Relaxed point defects in ZrSiO4 (I41/amd)

Each is one defect in a periodic cell, named by the atoms that it adds and removes. Nearby atoms may have rearranged, and its site needn't be the most stable one. Unless it was free, the lattice is the bulk crystal's, which may come from another functional.

N in place of one O atom (NO63Si16Zr16, charge +1, atomic moments summing to 1.4 μB), loosely relaxed in r2SCAN:
96
Lattice="6.6236 -6.6236 5.9888 6.6236 6.6236 5.9888 -6.6236 -6.6236 5.9888" pbc="T T T"
O -1.213 -1.645 2.652
O 1.214 -1.645 2.652
Si 0 -1.641 3.74
Zr 3.333 1.658 3.754
O 3.319 -2.883 4.168
O 3.308 -0.438 4.167
O 0 -2.868 4.801
O 0 -0.414 4.799
Zr -0.001 -4.959 5.243
Si 3.312 -1.66 5.239
O -4.58 -5.013 5.695
O -2.114 -4.964 5.659
O 2.115 -4.965 5.658
O 4.58 -5.013 5.694
O 2.098 1.656 5.677
O 4.543 1.651 5.664
O 2.092 -1.655 6.311
O 4.538 -1.665 6.306
Si -3.328 -4.973 6.74
Si 3.328 -4.973 6.739
Zr 0 -1.648 6.734
Zr 6.624 -1.648 6.729
Si 3.323 1.653 6.739
Zr 6.625 4.808 6.699
O 0 -6.175 7.148
O 6.624 -3.793 7.114
O 0.001 -3.737 7.156
O 6.624 0.405 7.161
O 6.624 2.816 7.162
N 6.624 -6.311 7.396
O -3.332 -6.189 7.816
O 3.331 -6.188 7.817
O -3.318 -3.75 7.807
O 3.318 -3.751 7.807
O 3.325 0.435 7.812
O 3.333 2.874 7.81
Zr -3.301 -8.284 8.232
Zr 3.301 -8.283 8.235
Si 0 -4.959 8.224
Zr 3.311 -1.66 8.232
Si 6.624 1.608 8.246
Si 6.624 -4.831 8.331
O -1.221 -8.265 8.646
O 1.221 -8.265 8.646
O 5.409 -1.674 8.652
O 7.839 -1.674 8.653
O -1.219 -1.636 8.662
O 1.219 -1.636 8.662
O -1.216 -4.971 9.299
O 1.217 -4.971 9.299
O 5.389 -4.886 9.346
O 7.859 -4.886 9.347
O 5.405 1.638 9.311
O 7.843 1.638 9.312
Si 0 -8.263 9.71
Zr 3.29 -4.966 9.745
Si 6.624 -1.651 9.732
Si 0 -1.636 9.731
Zr 3.324 1.649 9.726
Zr 9.925 1.65 9.724
O 3.305 -9.507 10.157
O 3.317 -7.062 10.156
O 3.299 -2.876 10.155
O 9.948 -2.876 10.155
O 3.311 -0.435 10.154
O 9.937 -0.435 10.154
O 0 -9.489 10.775
O 0 -7.062 10.798
O 0 -2.885 10.779
O 6.624 -2.863 10.813
O -0.001 -0.421 10.829
O 6.624 -0.426 10.798
Zr 0 -11.538 11.115
Si 3.312 -8.283 11.227
Zr 0.001 -4.997 11.21
Si 3.308 -1.655 11.225
Si 9.94 -1.655 11.225
Zr 6.623 -4.951 11.271
O 2.081 -4.973 11.654
O 4.526 -4.968 11.666
O 2.086 -8.289 12.294
O 4.533 -8.279 12.3
O 2.082 -1.658 12.293
O 4.525 -1.653 12.3
O 8.723 -1.652 12.3
O 11.166 -1.658 12.294
Si 3.301 -4.971 12.729
Zr 6.623 -1.64 12.712
O 6.624 -6.182 13.147
O 6.625 -3.733 13.146
O 3.298 -6.19 13.801
O 3.291 -3.749 13.799
Zr 3.313 -8.284 14.219
Si 6.624 -4.957 14.204
O 5.402 -4.953 15.275
O 7.846 -4.953 15.275

N in place of one O atom (NO63Si16Zr16, charge +3), loosely relaxed in r2SCAN:
96
Lattice="6.6236 -6.6236 5.9888 6.6236 6.6236 5.9888 -6.6236 -6.6236 5.9888" pbc="T T T"
O -1.253 -1.769 2.681
O 1.17 -1.504 2.657
Si -0.038 -1.644 3.758
Zr 3.408 1.618 3.872
O 3.285 -2.894 4.146
O 3.287 -0.454 4.215
O 0.026 -2.863 4.82
O -0.061 -0.399 4.812
Zr 0.03 -4.951 5.242
Si 3.281 -1.696 5.255
O -2.236 -4.936 5.623
O 4.542 -5.006 5.675
O 2.094 -4.93 5.656
O 2.148 1.631 5.71
O 4.587 1.66 5.693
O -4.88 -5.284 6.277
O 2.076 -1.701 6.348
O 4.514 -1.702 6.309
Si 3.3 -4.98 6.733
Zr 6.582 -1.561 6.714
Si -3.292 -5.114 6.783
Zr -0.016 -1.634 6.761
Si 3.371 1.639 6.758
Zr 6.582 4.924 6.767
O -0.04 -6.152 7.147
O -0.021 -3.727 7.146
O 6.651 -3.666 7.108
O 6.651 0.48 7.146
O 6.672 2.895 7.16
O 3.216 -6.2 7.799
Si 7.739 -4.605 7.818
O -3.761 -3.848 7.776
O 3.368 0.421 7.819
O 3.352 2.861 7.812
O -3.109 -6.214 7.923
N 6.42 -5.999 7.85
O 3.397 -3.797 7.851
Zr -3.306 -8.322 8.239
Zr 3.277 -8.292 8.221
Si -0.019 -4.935 8.22
Si 6.664 1.677 8.232
Zr 3.292 -1.677 8.252
O -1.232 -8.268 8.634
O 1.204 -8.225 8.63
O 5.377 -1.59 8.645
O 7.825 -1.665 8.653
O -1.237 -1.599 8.675
O 1.196 -1.598 8.696
O 5.628 -5.749 8.751
O -1.217 -4.86 9.306
O 1.203 -4.945 9.301
O 5.446 1.674 9.308
O 7.873 1.665 9.301
O 7.943 -4.822 9.413
Zr 3.397 1.648 9.631
Si -0.014 -8.212 9.698
Zr 3.206 -5.003 9.701
Si 6.592 -1.648 9.719
Zr 9.926 1.653 9.684
Si -0.027 -1.58 9.772
O 3.329 -7.094 10.142
O 3.287 -2.875 10.146
O 9.983 -2.869 10.122
O 9.908 -0.42 10.138
O 3.198 -9.561 10.185
O 3.251 -0.397 10.196
O -0.006 -9.444 10.759
O -0.035 -6.999 10.776
O 6.538 -2.905 10.753
O -0.008 -2.822 10.826
O 6.621 -0.43 10.803
O -0.051 -0.366 10.894
Zr -0.123 -11.471 11.102
Si 3.279 -8.313 11.227
Zr 0.039 -4.915 11.23
Si 3.277 -1.656 11.233
Si 9.926 -1.655 11.208
Zr 6.73 -4.945 11.268
O 4.58 -4.973 11.504
O 2.131 -4.977 11.619
O 4.492 -8.375 12.322
O 2.06 -8.235 12.298
O 4.511 -1.654 12.29
O 8.695 -1.699 12.267
O 2.071 -1.631 12.333
O 11.133 -1.617 12.306
Si 3.394 -4.967 12.651
Zr 6.601 -1.634 12.702
O 6.692 -3.733 13.137
O 6.672 -6.161 13.157
O 3.379 -6.179 13.746
O 3.363 -3.761 13.743
Zr 3.288 -8.22 14.215
Si 6.684 -4.94 14.22
O 5.422 -4.919 15.254
O 7.868 -4.95 15.359

N in place of one O atom (NO63Si16Zr16, charge +2, atomic moments summing to 0.8 μB), loosely relaxed in r2SCAN:
96
Lattice="6.6236 -6.6236 5.9888 6.6236 6.6236 5.9888 -6.6236 -6.6236 5.9888" pbc="T T T"
O 1.187 -1.557 2.618
O -1.231 -1.603 2.654
Si -0.003 -1.615 3.732
Zr 3.289 1.639 3.722
O 3.361 -2.914 4.151
O 3.293 -0.46 4.155
O 0.035 -2.865 4.771
O -0.029 -0.413 4.824
Zr 0.008 -4.947 5.246
Si 3.32 -1.686 5.226
O 2.423 -4.993 5.597
O 4.504 1.647 5.63
O 2.061 1.651 5.645
O -4.5 -5.02 5.662
O -2.056 -4.96 5.655
O 4.972 -5.518 6.308
O 2.102 -1.684 6.302
O 4.547 -1.685 6.297
Si -3.265 -4.976 6.735
Zr 0.008 -1.639 6.732
Zr 6.636 -1.605 6.731
Si 3.289 1.64 6.708
Zr 6.605 4.891 6.701
Si 3.359 -5.066 6.883
O 0.059 -6.155 7.136
N 5.97 -6.084 7.144
O 0.047 -3.742 7.124
O 6.703 -3.745 7.107
O 6.609 0.45 7.149
O 6.594 2.874 7.156
O -3.293 -6.194 7.797
O -3.318 -3.762 7.802
O 3.389 -3.775 7.816
O 3.317 0.424 7.786
O 3.315 2.851 7.791
O 3.161 -6.236 7.94
Zr -3.31 -8.266 8.217
Si -0.002 -4.944 8.222
Zr 3.318 -1.663 8.223
Si 6.602 1.657 8.224
Zr 3.281 -8.33 8.255
Si 6.514 -4.803 8.302
O 1.207 -8.292 8.649
O -1.23 -8.233 8.636
O 5.419 -1.664 8.649
O 1.229 -1.634 8.649
O -1.207 -1.637 8.662
O 7.852 -1.626 8.652
O 7.789 -5.051 9.239
O -1.242 -4.959 9.271
O 1.189 -4.913 9.32
O 5.407 1.658 9.311
O 7.821 1.662 9.305
O 5.34 -4.801 9.387
Zr 9.869 1.638 9.595
Si -0.016 -8.24 9.706
Si 0.016 -1.617 9.729
Si 6.637 -1.633 9.729
Zr 3.358 1.636 9.689
Zr 3.245 -4.974 9.803
O 9.908 -2.882 10.139
O 3.324 -0.427 10.138
O 9.989 -0.429 10.144
O 3.308 -9.529 10.156
O 3.315 -7.076 10.196
O 3.272 -2.868 10.154
O -0.023 -9.478 10.768
O 0.002 -7.041 10.795
O 6.654 -2.857 10.802
O -0.013 -2.847 10.798
O 0.054 -0.39 10.814
O 6.637 -0.406 10.796
Zr 0.184 -11.491 11.093
Si 3.319 -8.31 11.239
Zr -0.044 -4.956 11.196
Si 9.929 -1.66 11.214
Si 3.3 -1.644 11.217
Zr 6.591 -4.949 11.264
O 2.044 -4.964 11.654
O 4.498 -4.974 11.667
O 2.089 -8.314 12.299
O 4.54 -8.324 12.311
O 4.523 -1.651 12.287
O 11.143 -1.678 12.298
O 2.075 -1.616 12.291
O 8.713 -1.648 12.294
Si 3.27 -4.973 12.706
Zr 6.621 -1.636 12.711
O 6.575 -6.173 13.171
O 6.56 -3.73 13.157
O 3.276 -6.195 13.773
O 3.261 -3.749 13.772
Zr 3.324 -8.308 14.217
Si 6.576 -4.947 14.222
O 7.85 -4.928 15.246
O 5.39 -4.947 15.368

N in place of one O atom (NO167Si42Zr42, charge -1), relaxed in r2SCAN:
252
Lattice="-13.2473 0 5.9888 -6.6236 -13.2473 0 3.3118 3.3118 14.9719" pbc="T T T"
O -4.526 -8.271 0.327
Si -3.313 -4.966 0.749
N -6.626 -12.821 1.125
O -6.623 -10.316 1.224
O -9.933 -12.806 1.821
O -3.308 -6.186 1.823
O -3.321 -3.75 1.824
Si -6.625 -11.601 2.24
Si -6.624 -4.966 2.245
Zr -3.296 -1.653 2.239
O -7.849 -8.256 2.681
O -5.399 -8.255 2.682
O -5.398 -1.653 2.667
O -1.234 -1.684 2.691
O -12.026 -11.589 3.317
O -7.84 -11.553 3.349
O -5.409 -11.556 3.348
O -7.843 -4.965 3.318
O -5.405 -4.966 3.32
Zr -9.922 -11.589 3.745
Si -6.624 -8.267 3.746
Zr -9.938 -4.966 3.741
Zr -3.31 -4.964 3.743
Si -6.616 -1.653 3.74
O -9.939 -9.495 4.17
O -9.939 -7.056 4.17
O -3.307 -7.055 4.173
O -9.926 -2.877 4.16
O -3.32 -2.877 4.172
O -3.313 -0.433 4.17
O -13.245 -9.495 4.814
O -6.623 -9.479 4.827
O -13.247 -7.055 4.819
O -6.625 -7.048 4.822
O -6.617 -2.873 4.814
O -6.616 -0.434 4.813
O -0.002 -0.437 4.814
Zr -13.245 -11.587 5.236
Zr -6.625 -11.582 5.23
Si -9.937 -8.276 5.241
Zr -6.623 -4.963 5.241
Si -9.928 -1.658 5.236
Si -3.313 -1.654 5.239
Zr -13.247 -4.95 5.254
O -17.745 -11.555 5.641
O -15.321 -11.593 5.674
O -11.156 -11.589 5.666
O -8.717 -11.589 5.674
O -11.149 -4.969 5.662
O -8.712 -4.965 5.667
O -4.531 -4.968 5.668
O -2.092 -4.967 5.67
O -15.337 -8.278 6.312
O -11.155 -8.278 6.316
O -8.718 -8.274 6.315
O -4.53 -8.275 6.317
O -11.137 -1.673 6.311
O -8.703 -1.654 6.305
O -4.531 -1.654 6.315
O -2.095 -1.656 6.313
Si -16.552 -11.585 6.736
Si -9.939 -11.591 6.74
Zr -13.249 -8.274 6.737
Zr -6.623 -8.276 6.737
Si -9.933 -4.966 6.738
Si -3.312 -4.969 6.741
Zr -6.624 -1.651 6.737
Zr -13.247 -1.571 6.723
O -13.244 -10.367 7.164
O -6.629 -10.367 7.161
O -13.248 -6.196 7.172
O -6.623 -6.184 7.166
O -13.248 -3.756 7.155
O -6.621 -3.745 7.164
O -6.618 0.438 7.164
O -0.004 0.436 7.16
O -16.555 -10.368 7.813
O -9.939 -10.371 7.813
O -9.936 -6.187 7.81
O -3.312 -6.189 7.814
O -9.927 -3.75 7.813
O -3.313 -3.749 7.813
O -9.934 0.442 7.81
O -3.318 0.436 7.812
Si -13.249 -11.588 8.234
Si -6.628 -11.59 8.228
Zr -16.563 -8.278 8.237
Zr -9.936 -8.278 8.235
Zr -3.312 -8.282 8.242
Si -13.248 -4.96 8.231
Si -6.623 -4.964 8.237
Zr -9.95 -1.653 8.228
Zr -3.313 -1.658 8.234
O -14.468 -8.279 8.662
O -12.026 -8.279 8.663
O -7.846 -8.276 8.658
O -5.406 -8.278 8.659
O -12.012 -1.681 8.68
O -7.846 -1.654 8.657
O -5.405 -1.656 8.661
O -1.222 -1.657 8.657
O -14.468 -11.588 9.307
O -12.029 -11.589 9.307
O -14.465 -4.966 9.312
O -12.029 -4.968 9.311
O -7.843 -4.966 9.309
O -5.403 -4.965 9.31
O -1.223 1.654 9.303
O 1.217 1.656 9.297
Zr -16.575 -11.588 9.732
Si -13.248 -8.277 9.732
Si -6.626 -8.279 9.731
Zr -9.938 -4.964 9.731
Zr -3.312 -4.977 9.74
Si -13.247 -1.659 9.727
Si -6.628 -1.656 9.73
Si -0.002 -1.658 9.728
Zr -3.313 1.655 9.733
O -16.557 -9.495 10.161
O -9.936 -9.499 10.157
O -9.934 -7.059 10.156
O -3.312 -7.068 10.159
O -9.928 -2.877 10.16
O -3.312 -2.88 10.158
O -9.933 -0.433 10.158
O -3.313 -0.439 10.156
O -13.247 -9.498 10.804
O -6.632 -9.503 10.797
O -13.248 -7.059 10.807
O -6.628 -7.058 10.801
O -13.246 -2.873 10.814
O -6.626 -2.875 10.804
O -6.626 -0.436 10.802
O -0.004 -0.437 10.799
Zr -13.251 -11.59 11.224
Si -16.558 -8.276 11.233
Si -9.934 -8.279 11.229
Si -3.311 -8.289 11.241
Zr -13.248 -4.963 11.228
Zr -6.623 -4.969 11.231
Si -9.934 -1.654 11.227
Si -3.312 -1.659 11.229
Zr 0.001 1.656 11.222
O 2.09 1.631 11.626
O -2.096 1.654 11.65
O -17.779 -11.591 11.661
O -15.338 -11.59 11.654
O -11.156 -4.968 11.655
O -8.717 -4.967 11.652
O -4.531 -4.978 11.658
O -2.094 -4.978 11.657
O -4.534 1.654 11.651
O -15.338 -8.278 12.305
O -11.157 -8.278 12.299
O -8.717 -8.279 12.302
O -4.546 -8.291 12.287
O -11.153 -1.655 12.302
O -8.715 -1.654 12.301
O -4.533 -1.656 12.299
O -2.092 -1.656 12.3
Zr -13.247 -8.278 12.726
Zr -6.612 -8.277 12.728
Si -9.936 -4.968 12.725
Si -3.312 -4.986 12.738
Zr -13.248 -1.651 12.72
Zr -6.624 -1.654 12.724
Zr 0.003 -1.655 12.724
Si -9.933 1.656 12.726
Si -3.314 1.653 12.725
O -13.243 -10.371 13.148
O -6.626 -10.375 13.144
O -6.638 -6.179 13.144
O -6.621 0.437 13.146
O -0.009 0.435 13.142
O -13.248 -6.186 13.152
O -13.248 -3.746 13.154
O -6.624 -3.744 13.151
O -16.556 -10.371 13.797
O -9.941 -10.373 13.795
O -9.938 -6.187 13.798
O -3.311 -6.19 13.821
O -9.936 -3.748 13.797
O -3.312 -3.746 13.791
O -9.931 0.435 13.797
O -3.314 0.433 13.796
Zr -9.935 -8.281 14.222
Si -13.249 -4.966 14.224
Si -6.627 -4.965 14.223
Zr -9.936 -1.658 14.223
Zr -3.311 -1.662 14.224
Si -6.62 1.656 14.219
Si -0.006 1.653 14.218
Zr -3.312 -8.333 14.295
O -14.465 -8.28 14.648
O -12.028 -8.278 14.644
O -5.438 -8.24 14.623
O -12.029 -1.657 14.646
O -7.843 -1.657 14.646
O -5.405 -1.655 14.645
O -1.222 -1.654 14.648
O -7.861 -8.283 14.656
O -14.468 -4.969 15.297
O -12.028 -4.967 15.296
O -7.848 -4.966 15.295
O -5.411 -4.961 15.299
O 1.202 1.637 15.293
O -7.841 1.655 15.286
O -5.401 1.654 15.292
O -1.23 1.658 15.286
Si -13.246 -8.279 15.721
Si -6.63 -8.274 15.719
Zr -9.937 -4.969 15.722
Zr -3.312 -4.978 15.719
Si -6.623 -1.656 15.719
Zr -9.936 1.653 15.712
Zr -3.309 1.656 15.721
O -16.559 -9.504 16.142
O -9.941 -9.498 16.146
O -9.94 -7.059 16.146
O -9.935 -2.879 16.141
O -3.312 -2.87 16.142
O -9.936 -0.445 16.137
O -3.312 -0.433 16.146
O -13.239 -9.503 16.786
O -13.242 -7.057 16.789
O -6.63 -7.056 16.796
O -13.251 -2.877 16.79
O -6.624 -2.875 16.792
O -6.62 -0.435 16.788
Si -9.936 -8.279 17.219
Zr -13.249 -4.969 17.22
Zr -6.621 -4.967 17.219
Si -9.936 -1.661 17.217
Zr -6.622 1.657 17.212
O -11.154 -4.962 17.642
O -8.716 -4.963 17.642
O -8.713 1.63 17.615
O -4.527 1.656 17.641
O -15.324 -8.291 18.276
O -11.155 -8.278 18.292
O -11.159 -1.664 18.282
O -8.712 -1.663 18.284
Zr -13.257 -8.277 18.718
Si -9.935 -4.96 18.717
Si -9.935 1.627 18.687
O -13.235 -6.179 19.134
O -13.251 -3.745 19.139
O -6.621 2.872 19.133
O -9.935 2.862 19.719
O -9.936 0.41 19.751
Si -13.246 -4.965 20.213
O -12.033 -1.659 20.633

N in place of one O atom (NO167Si42Zr42, atomic moments summing to 0.7 μB), relaxed in r2SCAN:
252
Lattice="-13.2473 0 5.9888 -6.6236 -13.2473 0 3.3118 3.3118 14.9719" pbc="T T T"
O -4.53 -8.271 0.327
Si -3.31 -4.967 0.748
N -6.625 -12.819 1.174
O -6.624 -10.312 1.191
O -9.927 -12.806 1.829
O -3.31 -6.185 1.823
O -3.309 -3.747 1.82
Si -6.623 -4.954 2.248
Zr -3.307 -1.655 2.247
Si -6.625 -11.513 2.277
O -7.846 -8.258 2.678
O -5.401 -8.258 2.678
O -5.402 -1.652 2.672
O -1.224 -1.68 2.668
O -12.032 -11.59 3.321
O -7.852 -11.533 3.337
O -5.398 -11.535 3.337
O -7.843 -4.96 3.319
O -5.403 -4.959 3.32
Si -6.624 -8.264 3.747
Zr -9.935 -4.966 3.742
Zr -3.312 -4.965 3.744
Si -6.622 -1.654 3.743
Zr -9.942 -11.585 3.751
O -9.94 -9.494 4.17
O -9.939 -7.056 4.17
O -3.309 -7.055 4.171
O -9.934 -2.875 4.166
O -3.315 -2.873 4.169
O -3.308 -0.432 4.17
O -13.249 -9.506 4.815
O -6.624 -9.484 4.823
O -13.249 -7.07 4.815
O -6.624 -7.048 4.823
O -6.624 -2.872 4.817
O -6.624 -0.435 4.816
O -0.001 -0.427 4.803
Zr -13.253 -11.595 5.242
Si -9.938 -8.276 5.243
Zr -13.247 -4.988 5.236
Zr -6.623 -4.962 5.243
Si -9.932 -1.655 5.237
Si -3.312 -1.653 5.241
Zr -6.625 -11.581 5.252
O -17.788 -11.6 5.681
O -15.346 -11.593 5.665
O -11.159 -11.589 5.668
O -8.719 -11.588 5.672
O -11.155 -4.971 5.665
O -8.716 -4.966 5.666
O -4.531 -4.965 5.667
O -2.092 -4.965 5.666
O -15.339 -8.282 6.313
O -11.157 -8.28 6.315
O -8.718 -8.276 6.315
O -4.53 -8.276 6.315
O -11.155 -1.656 6.307
O -8.716 -1.653 6.313
O -4.532 -1.654 6.314
O -2.092 -1.653 6.313
Si -16.56 -11.59 6.744
Si -9.94 -11.59 6.741
Zr -13.249 -8.29 6.739
Zr -6.624 -8.273 6.739
Si -9.936 -4.968 6.738
Si -3.311 -4.966 6.739
Zr -13.247 -1.708 6.712
Zr -6.624 -1.655 6.739
O -13.249 -10.377 7.164
O -6.626 -10.369 7.162
O -13.248 -6.209 7.165
O -6.624 -6.184 7.165
O -13.247 -3.781 7.158
O -6.624 -3.746 7.164
O -6.627 0.435 7.164
O -0.002 0.438 7.159
O -16.555 -10.368 7.813
O -9.939 -10.371 7.814
O -9.936 -6.187 7.811
O -3.311 -6.186 7.811
O -9.937 -3.749 7.81
O -3.312 -3.747 7.812
O -9.943 0.44 7.818
O -3.316 0.437 7.812
Si -13.247 -11.594 8.237
Zr -16.56 -8.276 8.237
Zr -9.937 -8.279 8.236
Zr -3.311 -8.279 8.235
Si -13.247 -4.991 8.238
Si -6.624 -4.965 8.237
Zr -9.939 -1.656 8.236
Zr -3.312 -1.654 8.235
Si -0.002 1.657 8.233
O -14.467 -8.283 8.662
O -12.027 -8.284 8.663
O -7.844 -8.277 8.659
O -5.404 -8.277 8.659
O -12.023 -1.679 8.657
O -7.845 -1.655 8.661
O -5.405 -1.655 8.66
O -1.22 -1.656 8.657
O -14.466 -11.591 9.31
O -12.027 -11.592 9.309
O -14.466 -4.977 9.31
O -12.028 -4.979 9.309
O -7.843 -4.966 9.309
O -5.404 -4.966 9.309
O -1.22 1.655 9.306
O 1.219 1.656 9.302
Zr -16.554 -11.586 9.74
Si -13.247 -8.281 9.734
Si -6.624 -8.279 9.731
Zr -9.935 -4.967 9.733
Zr -3.312 -4.966 9.733
Si -13.247 -1.654 9.724
Si -6.624 -1.655 9.733
Si -0.001 -1.657 9.73
Zr -3.312 1.657 9.733
O -16.555 -9.495 10.16
O -9.934 -9.499 10.158
O -9.934 -7.059 10.157
O -3.311 -7.061 10.156
O -9.932 -2.875 10.158
O -3.312 -2.873 10.156
O -9.939 -0.434 10.158
O -3.312 -0.435 10.156
O -13.246 -9.5 10.807
O -6.625 -9.499 10.802
O -13.246 -7.06 10.807
O -6.625 -7.06 10.805
O -13.246 -2.87 10.807
O -6.624 -2.874 10.805
O -6.624 -0.435 10.805
O 0 -0.438 10.803
Si -16.557 -8.275 11.232
Si -9.934 -8.278 11.229
Si -3.312 -8.282 11.227
Zr -13.247 -4.964 11.23
Zr -6.622 -4.966 11.23
Si -9.936 -1.655 11.23
Si -3.312 -1.653 11.229
Zr -6.621 1.656 11.231
Zr 0.002 1.653 11.225
O 2.093 1.639 11.64
O -17.778 -11.591 11.66
O -15.337 -11.59 11.656
O -11.154 -4.967 11.653
O -8.714 -4.969 11.654
O -4.531 -4.963 11.652
O -2.092 -4.963 11.652
O -4.529 1.659 11.654
O -2.09 1.658 11.652
O -15.338 -8.277 12.305
O -11.152 -8.278 12.303
O -8.713 -8.278 12.301
O -4.536 -8.28 12.294
O -11.156 -1.654 12.302
O -8.716 -1.655 12.302
O -4.532 -1.651 12.301
O -2.092 -1.652 12.301
Zr -13.245 -8.278 12.726
Zr -6.622 -8.282 12.724
Si -9.934 -4.967 12.726
Si -3.311 -4.961 12.726
Zr -13.248 -1.654 12.722
Zr -6.624 -1.655 12.726
Zr 0 -1.657 12.725
Si -9.933 1.656 12.729
Si -3.309 1.66 12.725
O -6.623 -10.372 13.147
O -6.624 -3.748 13.15
O -6.62 0.437 13.149
O 0 0.436 13.149
O -13.243 -10.37 13.151
O -13.246 -6.185 13.15
O -6.619 -6.19 13.154
O -13.247 -3.746 13.151
O -16.556 -10.372 13.8
O -9.932 -10.368 13.798
O -9.934 -6.187 13.799
O -3.311 -6.175 13.801
O -9.935 -3.748 13.798
O -3.311 -3.734 13.793
O -9.931 0.435 13.8
O -3.309 0.441 13.798
Zr -9.932 -8.277 14.224
Zr -3.313 -8.278 14.217
Si -13.247 -4.966 14.223
Si -6.623 -4.967 14.224
Zr -9.936 -1.657 14.223
Zr -3.31 -1.647 14.223
Si -6.62 1.657 14.222
Si -0.001 1.657 14.219
O -14.465 -8.278 14.647
O -12.025 -8.277 14.647
O -7.838 -8.279 14.648
O -12.028 -1.656 14.646
O -7.842 -1.656 14.647
O -5.403 -1.653 14.647
O -1.218 -1.653 14.647
O -5.396 -8.286 14.664
O -14.467 -4.967 15.296
O -12.028 -4.967 15.296
O -7.844 -4.966 15.295
O -5.406 -4.959 15.298
O -7.84 1.655 15.292
O -5.401 1.657 15.295
O -1.218 1.661 15.295
O 1.221 1.656 15.29
Si -13.245 -8.279 15.719
Si -6.624 -8.277 15.726
Zr -9.935 -4.968 15.72
Zr -3.312 -4.944 15.717
Si -6.623 -1.655 15.719
Zr -9.934 1.651 15.716
Zr -3.309 1.662 15.721
O -16.558 -9.502 16.143
O -9.935 -9.496 16.145
O -9.936 -7.059 16.145
O -9.935 -2.88 16.142
O -3.31 -2.859 16.145
O -9.935 -0.443 16.143
O -3.31 -0.425 16.146
O -13.244 -9.499 16.791
O -13.245 -7.06 16.793
O -6.629 -7.055 16.796
O -13.249 -2.876 16.791
O -6.623 -2.873 16.794
O -6.623 -0.436 16.792
Si -9.938 -8.277 17.218
Zr -13.248 -4.968 17.218
Zr -6.623 -4.964 17.219
Si -9.935 -1.662 17.216
Zr -6.623 1.654 17.214
O -11.156 -4.973 17.642
O -8.717 -4.97 17.642
O -8.714 1.638 17.628
O -4.53 1.658 17.642
O -15.335 -8.281 18.283
O -11.158 -8.279 18.29
O -11.156 -1.669 18.287
O -8.715 -1.668 18.288
Zr -13.249 -8.282 18.713
Si -9.937 -4.976 18.713
Si -9.934 1.641 18.7
O -13.253 -6.191 19.143
O -13.247 -3.75 19.138
O -6.624 2.876 19.136
O -9.935 0.413 19.768
O -9.935 2.861 19.759
Si -13.248 -4.968 20.213
O -12.027 -1.66 20.635
